Relaxed structures from a DFT study of interstitial H in Al2O3 (R-3c)

They can include metastable forms, forms that only their symmetry keeps from distorting, and reference structures, such as a clean host or a free molecule. Many lattices were held, and may come from another functional. Learned potentials proposed many of the starting structures, and made any amorphous part.

A supercell with the defect (32 Al, 1 H and 48 O atoms, charge -1), relaxed in r2SCAN:
81
Lattice="4.7596 8.2438 0 9.5191 0 0 4.7596 -2.7479 -8.6642" pbc="T T T"
Al 11.899 4.122 -8.523
Al 9.524 -0.002 -8.411
Al 14.274 -0.003 -8.41
Al 16.658 4.128 -8.41
O 5.704 -1.376 -7.601
O 10.432 -1.366 -7.554
O 7.87 -0.106 -7.577
O 12.638 -0.108 -7.553
O 10.237 1.508 -7.601
O 15.01 1.482 -7.577
O 8.055 2.747 -7.578
O 12.812 2.747 -7.607
O 10.251 4.018 -7.607
O 14.994 3.991 -7.6
O 12.631 5.602 -7.607
O 17.384 5.599 -7.553
Al 11.889 1.379 -6.761
Al 9.527 5.502 -6.761
Al 14.28 5.486 -6.761
Al 7.139 1.374 -6.732
Al 7.144 -1.381 -6.271
Al 14.271 2.747 -6.271
Al 9.523 2.755 -6.271
Al 11.899 -1.374 -5.984
O 4.175 -1.479 -5.465
O 11.091 0.232 -5.466
O 15.672 5.367 -5.467
O 8.789 -1.491 -5.42
O 6.425 0.112 -5.415
O 8.59 1.387 -5.414
O 13.354 1.378 -5.42
O 6.404 2.622 -5.415
O 11.169 2.667 -5.424
O 8.795 4.234 -5.42
O 13.523 4.216 -5.424
O 11.006 5.481 -5.424
Al 4.782 0.02 -4.558
Al 9.49 0.01 -4.558
Al 7.145 4.093 -4.558
Al 11.899 4.122 -4.576
H 2.38 -1.374 -4.332
Al 7.139 1.374 -4.088
Al 11.893 1.403 -4.106
Al 9.548 5.486 -4.106
Al 14.256 5.476 -4.106
O 10.448 4.109 -3.25
O 8.033 0.015 -3.241
O 3.366 0.129 -3.197
O 5.515 1.28 -3.24
O 10.243 1.262 -3.244
O 7.869 2.829 -3.24
O 12.634 2.874 -3.25
O 5.684 4.118 -3.245
O 7.947 5.264 -3.198
O 12.613 5.384 -3.249
O 10.249 6.987 -3.244
O 14.863 6.975 -3.199
Al 7.139 6.87 -2.68
Al 4.768 2.749 -2.393
Al 9.516 2.741 -2.393
Al 11.894 6.877 -2.393
Al 4.759 0.01 -1.903
Al 9.511 -0.006 -1.903
Al 7.149 4.117 -1.903
Al 11.899 4.122 -1.932
O 1.654 -0.103 -1.111
O 6.407 -0.106 -1.057
O 4.045 1.505 -1.064
O 8.787 1.478 -1.057
O 6.226 2.749 -1.057
O 10.983 2.749 -1.087
O 4.028 4.014 -1.087
O 8.801 3.988 -1.063
O 6.4 5.604 -1.112
O 11.168 5.602 -1.087
O 8.606 6.862 -1.11
O 13.334 6.872 -1.063
Al 2.381 1.368 -0.254
Al 4.764 5.499 -0.254
Al 9.514 5.498 -0.254
Al 7.139 1.374 -0.142

A supercell with the defect (32 Al, 1 H and 48 O atoms, charge -1), relaxed in HSE06:
81
Lattice="4.7596 8.2438 0 9.5191 0 0 4.7596 -2.7479 -8.6642" pbc="T T T"
Al 11.899 4.122 -8.522
Al 9.523 -0.003 -8.41
Al 14.274 -0.003 -8.409
Al 16.658 4.128 -8.409
O 5.704 -1.376 -7.601
O 10.432 -1.366 -7.554
O 7.869 -0.106 -7.577
O 12.638 -0.108 -7.553
O 10.237 1.508 -7.601
O 15.01 1.483 -7.577
O 8.055 2.747 -7.577
O 12.813 2.747 -7.607
O 10.251 4.017 -7.607
O 14.994 3.991 -7.6
O 12.631 5.603 -7.607
O 17.383 5.599 -7.553
Al 11.889 1.379 -6.763
Al 9.527 5.502 -6.763
Al 14.279 5.486 -6.763
Al 7.139 1.374 -6.733
Al 7.144 -1.38 -6.27
Al 14.271 2.747 -6.27
Al 9.523 2.755 -6.27
Al 11.899 -1.374 -5.985
O 4.175 -1.48 -5.465
O 11.092 0.232 -5.466
O 15.672 5.368 -5.466
O 8.789 -1.491 -5.42
O 6.425 0.112 -5.415
O 8.59 1.387 -5.414
O 13.355 1.378 -5.42
O 6.405 2.622 -5.414
O 11.17 2.667 -5.424
O 8.795 4.234 -5.42
O 13.524 4.217 -5.424
O 11.005 5.481 -5.424
Al 4.782 0.02 -4.559
Al 9.491 0.01 -4.559
Al 7.145 4.093 -4.559
Al 11.899 4.122 -4.578
H 2.379 -1.375 -4.332
Al 7.139 1.374 -4.087
Al 11.893 1.403 -4.105
Al 9.548 5.486 -4.106
Al 14.256 5.476 -4.106
O 10.449 4.109 -3.25
O 8.033 0.015 -3.24
O 3.367 0.128 -3.198
O 5.515 1.279 -3.24
O 10.243 1.262 -3.244
O 7.869 2.83 -3.24
O 12.634 2.874 -3.25
O 5.684 4.118 -3.245
O 7.946 5.265 -3.198
O 12.613 5.384 -3.25
O 10.25 6.987 -3.244
O 14.864 6.976 -3.199
Al 7.139 6.87 -2.68
Al 4.767 2.749 -2.395
Al 9.516 2.741 -2.395
Al 11.895 6.877 -2.395
Al 4.759 0.01 -1.901
Al 9.511 -0.005 -1.901
Al 7.149 4.117 -1.901
Al 11.899 4.122 -1.932
O 1.655 -0.103 -1.111
O 6.407 -0.107 -1.058
O 4.044 1.505 -1.064
O 8.787 1.479 -1.058
O 6.226 2.749 -1.057
O 10.983 2.749 -1.087
O 4.028 4.013 -1.087
O 8.802 3.988 -1.063
O 6.401 5.604 -1.111
O 11.169 5.602 -1.087
O 8.606 6.862 -1.11
O 13.334 6.872 -1.063
Al 2.38 1.368 -0.255
Al 4.764 5.499 -0.255
Al 9.515 5.499 -0.255
Al 7.139 1.374 -0.142

A supercell with the defect (32 Al, 1 H and 48 O atoms, charge -1), relaxed in PBEsol:
81
Lattice="4.7596 8.2438 0 9.5191 0 0 4.7596 -2.7479 -8.6642" pbc="T T T"
Al 11.899 4.122 -8.517
Al 9.524 -0.001 -8.407
Al 14.274 -0.004 -8.407
Al 16.657 4.128 -8.407
O 5.706 -1.378 -7.604
O 7.869 -0.108 -7.577
O 10.237 1.511 -7.603
O 15.009 1.484 -7.577
O 8.057 2.747 -7.578
O 12.813 2.749 -7.608
O 10.252 4.016 -7.608
O 14.991 3.99 -7.603
O 12.629 5.603 -7.607
O 10.436 -1.365 -7.55
O 12.636 -0.112 -7.549
O 17.38 5.602 -7.548
Al 11.889 1.381 -6.763
Al 9.528 5.5 -6.763
Al 14.277 5.486 -6.763
Al 7.139 1.374 -6.734
Al 7.142 -1.38 -6.268
Al 14.272 2.748 -6.268
Al 9.523 2.754 -6.268
Al 11.899 -1.374 -6.002
O 4.179 -1.478 -5.469
O 11.088 0.234 -5.47
O 15.671 5.364 -5.471
O 8.789 -1.493 -5.42
O 6.425 0.113 -5.415
O 8.589 1.386 -5.414
O 13.352 1.378 -5.42
O 6.405 2.622 -5.415
O 11.17 2.666 -5.425
O 8.796 4.236 -5.421
O 13.523 4.217 -5.425
O 11.005 5.48 -5.424
Al 4.778 0.02 -4.559
Al 9.492 0.006 -4.56
Al 7.147 4.096 -4.56
Al 11.899 4.122 -4.576
H 2.38 -1.374 -4.332
Al 7.139 1.374 -4.088
Al 11.891 1.4 -4.104
Al 9.546 5.49 -4.105
Al 14.26 5.476 -4.105
O 10.449 4.11 -3.25
O 8.034 0.016 -3.24
O 3.367 0.132 -3.193
O 5.515 1.279 -3.239
O 10.242 1.26 -3.243
O 7.868 2.83 -3.24
O 12.633 2.874 -3.25
O 5.686 4.118 -3.244
O 7.95 5.262 -3.194
O 12.613 5.383 -3.249
O 10.249 6.99 -3.244
O 14.859 6.974 -3.195
Al 7.139 6.87 -2.662
Al 4.767 2.748 -2.396
Al 9.515 2.742 -2.396
Al 11.896 6.876 -2.396
Al 4.761 0.01 -1.901
Al 9.51 -0.004 -1.901
Al 7.149 4.115 -1.901
Al 11.899 4.122 -1.93
O 1.658 -0.106 -1.116
O 6.409 -0.107 -1.057
O 4.047 1.506 -1.061
O 8.787 1.48 -1.057
O 6.225 2.747 -1.056
O 10.981 2.749 -1.086
O 4.029 4.012 -1.087
O 8.801 3.985 -1.061
O 6.402 5.608 -1.116
O 11.17 5.604 -1.087
O 8.602 6.861 -1.114
O 13.332 6.874 -1.061
Al 2.381 1.368 -0.257
Al 4.764 5.5 -0.257
Al 9.514 5.497 -0.257
Al 7.139 1.374 -0.148

A supercell with the defect (32 Al, 1 H and 48 O atoms, charge -1), relaxed in RPBE:
81
Lattice="4.7596 8.2438 0 9.5191 0 0 4.7596 -2.7479 -8.6642" pbc="T T T"
Al 11.899 4.122 -8.52
Al 9.524 -0.002 -8.407
Al 14.274 -0.004 -8.407
Al 16.657 4.128 -8.407
O 5.702 -1.378 -7.604
O 7.871 -0.104 -7.577
O 10.24 1.507 -7.604
O 15.011 1.481 -7.577
O 8.053 2.747 -7.578
O 12.808 2.749 -7.608
O 10.254 4.02 -7.608
O 14.993 3.994 -7.603
O 12.632 5.599 -7.608
O 10.432 -1.364 -7.549
O 12.639 -0.109 -7.548
O 17.382 5.598 -7.548
Al 11.89 1.38 -6.764
Al 9.528 5.5 -6.764
Al 14.277 5.486 -6.764
Al 7.139 1.374 -6.734
Al 7.143 -1.38 -6.269
Al 14.272 2.748 -6.269
Al 9.523 2.755 -6.269
Al 11.899 -1.374 -5.991
O 4.177 -1.474 -5.469
O 11.086 0.23 -5.47
O 15.675 5.363 -5.47
O 8.787 -1.49 -5.42
O 6.424 0.109 -5.415
O 8.593 1.387 -5.414
O 13.356 1.378 -5.42
O 6.403 2.625 -5.414
O 11.168 2.669 -5.425
O 8.794 4.232 -5.421
O 13.522 4.214 -5.425
O 11.008 5.48 -5.425
Al 4.779 0.021 -4.559
Al 9.491 0.006 -4.559
Al 7.148 4.095 -4.559
Al 11.899 4.122 -4.576
H 2.38 -1.374 -4.332
Al 7.139 1.374 -4.088
Al 11.89 1.401 -4.105
Al 9.548 5.49 -4.106
Al 14.26 5.475 -4.106
O 10.445 4.109 -3.25
O 8.03 0.016 -3.239
O 3.363 0.133 -3.194
O 5.517 1.282 -3.239
O 10.244 1.264 -3.243
O 7.87 2.827 -3.239
O 12.635 2.871 -3.25
O 5.682 4.118 -3.244
O 7.952 5.266 -3.194
O 12.615 5.387 -3.25
O 10.251 6.986 -3.244
O 14.862 6.97 -3.195
Al 7.139 6.87 -2.673
Al 4.767 2.748 -2.395
Al 9.516 2.741 -2.395
Al 11.896 6.876 -2.396
Al 4.761 0.01 -1.9
Al 9.511 -0.004 -1.9
Al 7.148 4.116 -1.9
Al 11.899 4.122 -1.931
O 1.657 -0.102 -1.117
O 6.407 -0.102 -1.056
O 4.045 1.502 -1.061
O 8.784 1.476 -1.056
O 6.23 2.747 -1.056
O 10.986 2.749 -1.086
O 4.027 4.015 -1.087
O 8.799 3.989 -1.061
O 6.399 5.605 -1.116
O 11.168 5.6 -1.087
O 8.606 6.86 -1.115
O 13.336 6.874 -1.061
Al 2.381 1.368 -0.257
Al 4.764 5.5 -0.257
Al 9.514 5.498 -0.257
Al 7.139 1.374 -0.144
